Relaxed point defects in Ca3SnO (R-3m)

Each is one defect in a periodic cell, named by the atoms that it adds and removes. Nearby atoms may have rearranged, and its site needn't be the most stable one. Unless it was free, the lattice is the bulk crystal's, which may come from another functional.

One interstitial H atom (Ca36HO12Sn12, charge +1), loosely relaxed in r2SCAN:
61
Lattice="-6.8388 -3.9484 8.4511 0 7.8967 8.4511 -6.8388 3.9484 -8.4511" pbc="T T T"
Ca -8.614 2.922 -5.656
Ca -5.08 2.872 -5.656
Ca -6.926 6.011 -5.656
Sn -6.832 3.974 -2.903
O -10.272 1.984 -1.294
O -3.428 1.972 -1.3
O -6.848 7.902 -1.301
Sn -13.662 0.026 0.016
Sn -6.856 0.009 0
Ca -8.519 2.97 -0.042
Ca -5.126 2.971 -0.006
Ca -1.731 2.976 -0.004
Sn -10.273 5.895 0.011
Ca -6.842 5.929 -0.004
Sn -3.432 5.926 -0.008
Ca -5.136 8.881 -0.001
O -6.833 3.957 1.285
H -11.61 2.763 2.368
Ca -8.591 -1.113 2.778
Ca -5.067 -1.023 2.789
Ca -6.755 2.082 2.781
Ca -8.45 4.929 2.794
Ca -5.18 4.91 2.797
Ca -1.664 4.9 2.793
Ca -12.085 4.974 2.786
Ca -10.257 7.984 2.795
Ca -3.429 7.964 2.798
Sn -10.088 1.861 2.925
Sn -3.424 1.972 2.864
Sn -6.844 7.888 2.862
O -3.433 -1.968 4.224
O -6.834 3.964 4.218
O -3.427 9.861 4.219
Sn -6.892 0.043 5.525
Ca -3.428 -0.076 5.641
Ca -5.198 3.015 5.648
Ca -1.66 3.007 5.65
Sn -10.269 5.924 5.552
Sn -3.418 5.934 5.591
Ca -8.622 8.928 5.632
Ca -10.288 -0.102 5.672
Ca -12.054 3.014 5.67
Ca -8.486 3.035 5.663
Ca -6.838 5.851 5.652
Ca -5.076 8.914 5.651
O -6.842 3.959 7.152
Ca -5.167 -0.969 8.419
Ca -6.867 1.982 8.436
Ca -8.561 4.926 8.439
Ca -10.251 7.864 8.4
Ca -3.43 7.896 8.449
Ca -5.138 4.937 8.458
Ca -1.718 4.937 8.451
O -6.876 0.026 9.726
O -10.263 5.913 9.737
O -3.424 5.924 9.745
Sn -6.849 3.933 11.317
O -6.834 0.003 12.667
Ca -6.853 1.897 14.104
Ca -8.629 4.972 14.099
Ca -5.082 4.975 14.082

One interstitial H atom (Ca36HO12Sn12, atomic moments summing to 0.4 μB), loosely relaxed in r2SCAN:
61
Lattice="-6.8388 -3.9484 8.4511 0 7.8967 8.4511 -6.8388 3.9484 -8.4511" pbc="T T T"
Ca -8.609 2.924 -5.629
Ca -5.058 2.924 -5.645
Ca -6.837 6.009 -5.647
O -10.258 1.974 -4.209
O -3.419 1.985 -4.213
O -6.83 7.894 -4.213
Sn -6.843 3.958 -2.866
O -10.259 1.974 -1.29
O -3.419 1.976 -1.285
O -6.84 7.9 -1.285
Ca -10.258 0.001 0.007
Sn -6.833 0.001 0.009
Ca -3.418 0.015 0.038
Sn -0.004 0 0.008
Ca -11.965 2.961 0.007
Ca -8.551 2.96 0.007
Ca -5.132 2.967 -0.002
Sn -10.257 5.928 0.009
Ca -6.838 5.92 0
Ca -8.535 8.881 0.036
O -6.851 3.942 1.291
Ca -8.613 -1.023 2.805
Ca -5.062 -1.025 2.822
Ca -6.836 2.06 2.805
Ca -12.031 4.897 2.805
Ca -8.478 4.897 2.806
Ca -5.196 4.898 2.803
Ca -1.639 4.899 2.801
H -3.405 5.943 2.841
Ca -10.256 7.977 2.821
Ca -3.417 7.979 2.802
Sn -10.257 1.972 2.861
Sn -3.419 1.971 2.885
Sn -6.833 7.891 2.887
O -6.85 3.944 4.239
Ca -10.261 -0.08 5.644
Sn -6.834 0.011 5.585
Ca -12.037 3 5.644
Ca -8.486 2.999 5.647
Sn -10.257 5.934 5.584
Ca -3.421 -0.079 5.666
Ca -5.201 3.002 5.664
Ca -1.644 3 5.664
Ca -6.844 5.839 5.665
Sn -3.419 5.933 5.695
Ca -8.614 8.924 5.663
Ca -5.067 8.928 5.665
O -6.837 3.952 7.168
Ca -8.544 -0.981 8.447
Sn -10.258 1.979 8.353
Ca -11.962 4.937 8.449
Ca -6.838 1.972 8.451
Ca -8.551 4.938 8.452
Ca -5.14 4.933 8.488
O -6.827 -0.005 9.743
O -10.258 5.934 9.745
O -3.419 5.923 9.775
Sn -6.844 3.943 11.336
Ca -6.837 1.891 14.115
Ca -8.617 4.981 14.115
Ca -5.07 4.974 14.114

One interstitial H atom (Ca99HO33Sn33, charge -1), loosely relaxed in r2SCAN:
166
Lattice="10.2582 9.8709 -8.4511 13.6776 -3.9484 8.4511 0 -3.9484 -16.9021" pbc="T T T"
Ca 12.04 4.898 -22.56
O 13.684 3.944 -21.135
Sn 10.275 5.914 -19.791
Ca 8.48 3.001 -19.693
Ca 12.04 2.996 -19.71
Ca 15.326 2.992 -19.709
O 13.68 3.947 -18.208
Sn 0.014 -3.943 -16.89
Ca 5.131 -0.986 -16.908
Ca 8.55 -0.984 -16.908
Ca 6.84 1.983 -16.894
Sn 10.257 1.975 -16.907
Ca 13.676 1.976 -16.906
Sn 17.084 1.979 -16.891
Ca 20.517 1.965 -16.883
Ca 11.966 4.94 -16.912
Ca 15.386 4.935 -16.912
Ca 8.54 4.958 -16.913
O 6.839 -0.001 -15.609
O 13.672 -0.002 -15.611
O 20.515 -0.004 -15.557
O 10.265 5.92 -15.622
Ca 5.067 -4.977 -14.108
Ca 6.843 -1.9 -14.108
Ca 13.67 -1.9 -14.109
Ca 5.198 0.95 -14.105
Ca 15.314 0.948 -14.108
Ca 18.872 0.945 -14.089
Ca 22.159 0.947 -14.088
Ca 8.479 0.953 -14.103
Ca 12.031 0.954 -14.108
Ca 10.244 4.043 -14.108
Ca 17.089 4.025 -14.116
Sn 20.513 3.954 -14.064
Ca 11.876 6.881 -14.107
Sn 3.423 -1.971 -14.039
Sn 10.254 -1.971 -14.04
Sn 17.09 -1.98 -14.032
Sn 6.837 3.939 -14.037
Sn 13.669 3.951 -14.04
O 6.84 0 -12.681
O 13.67 -0.001 -12.684
O 20.516 -0.009 -12.665
O 10.265 5.92 -12.67
Ca 3.422 -4.029 -11.26
Ca 10.256 -4.033 -11.261
Ca 17.095 -4.027 -11.258
Sn 6.841 -3.95 -11.329
Sn 13.678 -3.95 -11.327
Ca 12.033 -0.95 -11.259
Ca 1.64 -0.948 -11.261
Ca 5.196 -0.948 -11.258
Ca 8.48 -0.948 -11.256
Ca 15.316 -0.949 -11.261
Ca 6.837 1.903 -11.255
Ca 13.675 1.897 -11.258
Ca 20.515 1.909 -11.266
Sn 10.259 1.973 -11.324
Sn 17.083 1.965 -11.339
Ca 11.896 4.977 -11.256
Ca 15.455 4.974 -11.262
Ca 18.746 4.967 -11.284
Ca 18.874 -0.947 -11.243
Ca 8.607 4.997 -11.246
Ca 10.231 7.815 -11.241
O 6.837 0 -9.754
O 13.674 -0.001 -9.756
O 17.09 5.926 -9.766
O 10.259 -5.923 -9.75
O 20.517 -0.005 -9.748
O 10.261 5.92 -9.741
Sn 20.517 3.953 -8.665
Ca 8.548 -4.943 -8.463
Ca 11.969 -4.94 -8.463
Ca 15.389 -4.934 -8.458
Sn 3.42 -1.973 -8.461
Ca 6.837 -1.976 -8.461
Sn 10.255 -1.973 -8.459
Ca 13.677 -1.975 -8.462
Sn 17.098 -1.976 -8.459
Ca 5.124 0.985 -8.457
Ca 8.546 0.988 -8.455
Ca 11.968 0.988 -8.459
Ca 15.387 0.987 -8.459
Ca 18.814 1.009 -8.463
Ca 10.258 3.948 -8.458
Sn 13.678 3.948 -8.458
Ca 17.115 3.944 -8.472
Ca 23.913 3.946 -8.473
Ca 11.969 6.91 -8.458
Ca 15.392 6.907 -8.457
Sn 6.838 3.934 -8.434
Ca 8.543 6.91 -8.427
O 6.834 -3.948 -7.168
O 13.679 -3.945 -7.167
O 3.415 1.971 -7.159
O 10.259 1.973 -7.16
O 17.087 1.969 -7.171
O 13.681 7.895 -7.161
Ca 13.684 -5.844 -5.665
Ca 5.187 -3 -5.661
Ca 8.474 -2.998 -5.665
Ca 12.038 -2.997 -5.664
Ca 15.323 -2.991 -5.66
Ca 3.414 0.076 -5.657
Ca 10.261 0.079 -5.657
Ca 17.115 0.093 -5.655
Ca 5.06 2.919 -5.656
Ca 8.618 2.923 -5.657
Ca 11.906 2.923 -5.657
Ca 15.476 2.929 -5.656
Ca 18.77 2.944 -5.654
Ca 22.259 2.946 -5.654
H 20.52 3.963 -5.685
Ca 13.686 5.997 -5.658
Ca 20.518 5.958 -5.664
Sn 6.834 0.001 -5.587
Sn 13.679 0.001 -5.592
Sn 10.259 5.92 -5.579
Sn 17.092 5.927 -5.591
Ca 6.838 5.997 -5.633
O 6.828 -3.945 -4.245
O 13.687 -3.943 -4.245
O 3.418 1.972 -4.23
O 10.26 1.977 -4.232
O 17.089 1.969 -4.218
Sn 3.421 -1.974 -2.873
Sn 10.259 -1.96 -2.895
Sn 17.1 -1.975 -2.874
Sn 6.841 3.945 -2.87
Sn 13.682 3.946 -2.874
Ca 12.028 -4.903 -2.835
Ca 6.837 -2.055 -2.811
Ca 13.676 -2.054 -2.809
Ca 1.772 1.021 -2.807
Ca 5.059 1.023 -2.806
Ca 8.618 1.025 -2.808
Ca 11.903 1.026 -2.808
Ca 15.459 1.025 -2.805
Ca 18.748 1.049 -2.793
Ca 10.26 3.871 -2.807
Ca 17.124 3.865 -2.791
Ca 18.893 6.923 -2.799
Sn 20.521 3.945 -2.678
O 13.684 -3.943 -1.315
O 3.421 1.974 -1.303
O 10.259 1.978 -1.304
O 17.096 1.972 -1.289
Ca 8.561 -2.978 -0.024
Ca 11.953 -2.977 -0.025
Ca 15.379 -2.964 -0.004
Ca 3.421 -0.001 -0.005
Sn 6.84 0.001 -0.009
Ca 10.259 -0.002 -0.009
Sn 13.676 -0.001 -0.007
Ca 17.096 -0.002 -0.007
Ca 11.969 2.962 -0.008
Ca 15.387 2.962 -0.007
Ca 18.813 2.964 0.022
O 10.257 -1.968 1.275
Ca 8.622 -1.047 2.79
Ca 11.894 -1.048 2.792
Ca 15.451 -1.028 2.796
Sn 13.679 -3.943 2.86
O 10.258 -1.969 4.225
Ca 11.884 -2.946 5.654
